Relaxed structures: P42/mnm SnO2(100) on P4/nmm LiOH(001)

3 cells of SnO2(100) on 4 of LiOH(001), with [010] along [110]; the film is strained by +4.3% and +3.1% in the plane and −4.5% along its normal. The learned potential PET-MAD placed the film on the substrate, for up to three pairs of terminations. DFT then relaxed up to 6 Å on each side of the interface, with the rest of the substrate held and the rest of the film rigid, and the same atoms of each slab alone.

The interface (40 H, 40 Li, 88 O and 24 Sn atoms), relaxed in r2SCAN+rVV10:
192
Lattice="3.5046 3.5046 0 -7.0091 7.0091 0 0 0 53.76" pbc="T T F"
H 0 1.744 7.164
H -3.505 5.248 7.164
H 0 5.248 7.164
H -3.505 8.753 7.164
O 0.003 1.748 8.12
O -3.501 5.253 8.12
O 0.003 5.253 8.12
O -3.501 8.757 8.12
Li 0.002 3.501 8.961
Li -1.751 5.254 8.96
Li 1.754 5.254 8.96
Li -3.503 7.006 8.961
Li 0.002 7.006 8.961
Li -5.255 8.759 8.96
Li -1.751 8.759 8.96
Li -3.503 10.51 8.961
O -1.749 3.502 9.804
O 1.756 3.502 9.804
O -5.253 7.006 9.804
O -1.749 7.006 9.804
H -1.763 3.493 10.763
H 1.742 3.493 10.763
H -5.268 6.997 10.763
H -1.763 6.997 10.763
H -0.009 1.746 11.24
H -3.513 5.251 11.24
H -0.009 5.251 11.24
H -3.513 8.755 11.24
O 0 1.752 12.2
O -3.505 5.257 12.2
O 0 5.257 12.2
O -3.505 8.761 12.2
Li 0 0 13.042
Li -1.752 1.752 13.042
Li 1.752 1.752 13.042
Li -3.505 3.505 13.042
Li 0 3.505 13.042
Li -5.257 5.257 13.042
Li -1.752 5.257 13.042
Li -3.505 7.009 13.042
O -1.752 3.505 13.884
O 1.752 3.505 13.884
O -5.257 7.009 13.884
O -1.752 7.009 13.884
H -1.752 3.505 14.848
H 1.752 3.505 14.848
H -5.257 7.009 14.848
H -1.752 7.009 14.848
H 0 1.752 15.322
H -3.505 5.257 15.322
H 0 5.257 15.322
H -3.505 8.761 15.322
O 0 1.752 16.286
O -3.505 5.257 16.286
O 0 5.257 16.286
O -3.505 8.761 16.286
Li 0 0 17.128
Li -1.752 1.752 17.128
Li 1.752 1.752 17.128
Li -3.505 3.505 17.128
Li 0 3.505 17.128
Li -5.257 5.257 17.128
Li -1.752 5.257 17.128
Li -3.505 7.009 17.128
O -1.752 3.505 17.971
O 1.752 3.505 17.971
O -5.257 7.009 17.971
O -1.752 7.009 17.971
H -1.752 3.505 18.935
H 1.752 3.505 18.935
H -5.257 7.009 18.935
H -1.752 7.009 18.935
H 0 1.752 19.409
H -3.505 5.257 19.409
H 0 5.257 19.409
H -3.505 8.761 19.409
O 0 1.752 20.373
O -3.505 5.257 20.373
O 0 5.257 20.373
O -3.505 8.761 20.373
Li 0 0 21.215
Li -1.752 1.752 21.215
Li 1.752 1.752 21.215
Li -3.505 3.505 21.215
Li 0 3.505 21.215
Li -5.257 5.257 21.215
Li -1.752 5.257 21.215
Li -3.505 7.009 21.215
O -1.752 3.505 22.057
O 1.752 3.505 22.057
O -5.257 7.009 22.057
O -1.752 7.009 22.057
H -1.734 3.53 23.017
H 1.734 3.483 23.017
H -5.215 7.033 23.017
H -1.789 6.989 23.017
H 0.103 5.351 23.418
H 0.021 1.497 23.48
H -3.663 5.167 23.501
H -3.399 8.825 23.57
O 0.021 1.642 24.43
O 0.038 5.24 24.37
O -3.536 5.2 24.453
O -3.473 8.732 24.523
Li 0.021 3.448 25.089
Li -1.736 5.213 25.147
Li 1.779 5.205 25.259
Li -3.498 6.955 25.293
Li 0.018 6.966 25.318
Li -5.247 8.703 25.298
Li -1.741 8.705 25.449
Li -3.496 10.459 25.449
O -1.691 3.474 26.032
O 1.713 3.465 26.121
O -1.732 6.915 26.135
O -5.236 6.965 26.18
H -1.508 3.509 26.973
H 1.232 3.505 26.956
H -1.773 6.478 26.993
H -5.052 7.192 27.099
O 0.291 3.35 28.654
O -2.034 5.648 28.678
O -4.378 7.994 28.672
Sn 1.904 2.599 29.639
Sn -2.766 7.271 29.648
Sn -0.427 4.942 29.68
O 1.533 4.557 30.491
O -0.803 6.9 30.491
O -3.139 9.236 30.48
O 0.873 1.57 31.045
O -1.462 3.898 31.061
O -3.794 6.239 31.053
Sn -0.962 2.06 31.948
Sn -3.302 4.401 31.948
Sn -5.636 6.738 31.936
O 3.047 3.735 32.831
O 0.706 6.068 32.829
O -1.629 8.409 32.83
O 0.134 3.16 33.294
O -2.202 5.496 33.294
O -4.54 7.833 33.29
Sn 1.956 2.646 34.198
Sn -0.38 4.982 34.198
Sn -2.716 7.318 34.198
O 1.443 4.472 35.103
O -0.893 6.809 35.103
O -3.23 9.145 35.103
O 0.859 1.552 35.562
O -1.477 3.888 35.562
O -3.813 6.225 35.562
Sn -0.965 2.06 36.467
Sn -3.301 4.396 36.467
Sn -5.638 6.733 36.467
O 3.051 3.737 37.37
O 0.715 6.073 37.37
O -1.621 8.409 37.37
O 0.132 3.153 37.831
O -2.205 5.489 37.831
O -4.541 7.826 37.831
Sn 1.956 2.646 38.735
Sn -0.38 4.982 38.735
Sn -2.716 7.318 38.735
O 1.443 4.472 39.64
O -0.893 6.809 39.64
O -3.23 9.145 39.64
O 0.859 1.552 40.099
O -1.477 3.888 40.099
O -3.813 6.225 40.099
Sn -0.965 2.06 41.004
Sn -3.301 4.396 41.004
Sn -5.638 6.733 41.004
O 3.055 3.745 41.909
O 0.719 6.081 41.909
O -1.617 8.418 41.909
O 0.129 3.157 42.366
O -2.208 5.493 42.366
O -4.544 7.83 42.366
Sn 1.956 2.647 43.266
Sn -0.38 4.984 43.266
Sn -2.717 7.32 43.266
O 1.453 4.481 44.163
O -0.884 6.817 44.163
O -3.22 9.153 44.163
O 0.943 1.629 44.705
O -1.393 3.966 44.705
O -3.73 6.302 44.705
Sn -1.011 2.013 45.564
Sn -3.347 4.349 45.564
Sn -5.683 6.686 45.564
O -0.246 0.44 46.577
O -2.582 2.776 46.577
O -4.918 5.112 46.577

The strained slab of P42/mnm SnO2(100) alone (48 O and 24 Sn atoms), relaxed in r2SCAN+rVV10:
72
Lattice="3.5046 3.5046 0 -7.0091 7.0091 0 0 0 32" pbc="T T F"
O 0.308 3.328 7.035
O -2.029 5.664 7.035
O -4.365 8.001 7.035
Sn 1.883 2.568 8.047
Sn -0.453 4.904 8.046
Sn -2.79 7.24 8.047
O 1.505 4.527 8.904
O -0.831 6.863 8.904
O -3.167 9.199 8.904
O 0.85 1.536 9.447
O -1.486 3.872 9.446
O -3.822 6.208 9.447
Sn -0.986 2.035 10.344
Sn -3.323 4.372 10.344
Sn -5.659 6.708 10.344
O 3.03 3.715 11.243
O 0.693 6.051 11.243
O -1.643 8.388 11.243
O 0.114 3.135 11.692
O -2.222 5.472 11.692
O -4.559 7.808 11.692
Sn 1.935 2.62 12.597
Sn -0.401 4.956 12.597
Sn -2.738 7.292 12.597
O 1.422 4.446 13.502
O -0.914 6.783 13.502
O -3.251 9.119 13.502
O 0.838 1.526 13.962
O -1.498 3.862 13.962
O -3.834 6.199 13.962
Sn -0.986 2.034 14.867
Sn -3.322 4.37 14.867
Sn -5.659 6.707 14.867
O 3.03 3.711 15.769
O 0.694 6.047 15.769
O -1.643 8.383 15.769
O 0.111 3.127 16.23
O -2.226 5.463 16.23
O -4.562 7.8 16.23
Sn 1.935 2.62 17.134
Sn -0.401 4.956 17.134
Sn -2.738 7.292 17.134
O 1.422 4.446 18.039
O -0.914 6.783 18.039
O -3.251 9.119 18.039
O 0.838 1.526 18.499
O -1.498 3.862 18.499
O -3.834 6.199 18.499
Sn -0.986 2.034 19.404
Sn -3.322 4.37 19.404
Sn -5.659 6.707 19.404
O 3.034 3.719 20.309
O 0.698 6.055 20.309
O -1.638 8.392 20.309
O 0.108 3.131 20.765
O -2.229 5.467 20.765
O -4.565 7.804 20.765
Sn 1.935 2.621 21.665
Sn -0.402 4.958 21.665
Sn -2.738 7.294 21.665
O 1.432 4.455 22.563
O -0.905 6.791 22.563
O -3.241 9.127 22.563
O 0.922 1.603 23.104
O -1.414 3.94 23.104
O -3.751 6.276 23.104
Sn -1.032 1.987 23.963
Sn -3.368 4.323 23.963
Sn -5.705 6.66 23.963
O -0.267 0.414 24.977
O -2.603 2.75 24.977
O -4.94 5.087 24.977
